Relaxed structures: LaFeIrSi2

In LaFeIrSi2, every Si atom was replaced by Ga or Sn. Each began in the structure of LaFeIrSi2, and the atoms and the lattice relaxed within its symmetry.

LaFeIrSi2 (I-4m2), relaxed in PBEsol (VASP):
{"group": "I-4m2", "cell": {"a": 4.069, "c": 10.013}, "sites": [["Fe", "2c", 0, 0.5, 0.25], ["Ir", "2d", 0, 0.5, 0.75], ["La", "2a", 0, 0, 0], ["Si", "4e", 0, 0, 0.3667]]}

LaFeIrGa2 (I-4m2), spin-polarized, relaxed in PBEsol (VASP):
{"group": "I-4m2", "cell": {"a": 4.1, "c": 10.65}, "sites": [["Fe", "2c", 0, 0.5, 0.25], ["Ga", "4e", 0, 0, 0.3767], ["Ir", "2d", 0, 0.5, 0.75], ["La", "2a", 0, 0, 0]]}

LaFeIrSn2 (I-4m2), spin-polarized, not the ground state, unstable to distortion according to a learned potential, relaxed in PBEsol (VASP):
{"group": "I-4m2", "cell": {"a": 4.45, "c": 10.819}, "sites": [["Fe", "2c", 0, 0.5, 0.25], ["Ir", "2d", 0, 0.5, 0.75], ["La", "2a", 0, 0, 0], ["Sn", "4e", 0, 0, 0.3686]]}

LaFeIrGa2 (I-4m2), held on the lattice of LaFeIrSi2, spin-polarized, relaxed in r2SCAN (VASP):
{"group": "I-4m2", "cell": {"a": 4.104, "c": 10.113}, "sites": [["Fe", "2c", 0, 0.5, 0.25], ["Ga", "4e", 0, 0, 0.3783], ["Ir", "2d", 0, 0.5, 0.75], ["La", "2a", 0, 0, 0]]}

LaFeIrGa2 (I-4m2), held on the lattice of LaFeIrSi2, spin-polarized, relaxed in PBEsol (VASP):
{"group": "I-4m2", "cell": {"a": 4.069, "c": 10.013}, "sites": [["Fe", "2c", 0, 0.5, 0.25], ["Ga", "4e", 0, 0, 0.377], ["Ir", "2d", 0, 0.5, 0.75], ["La", "2a", 0, 0, 0]]}
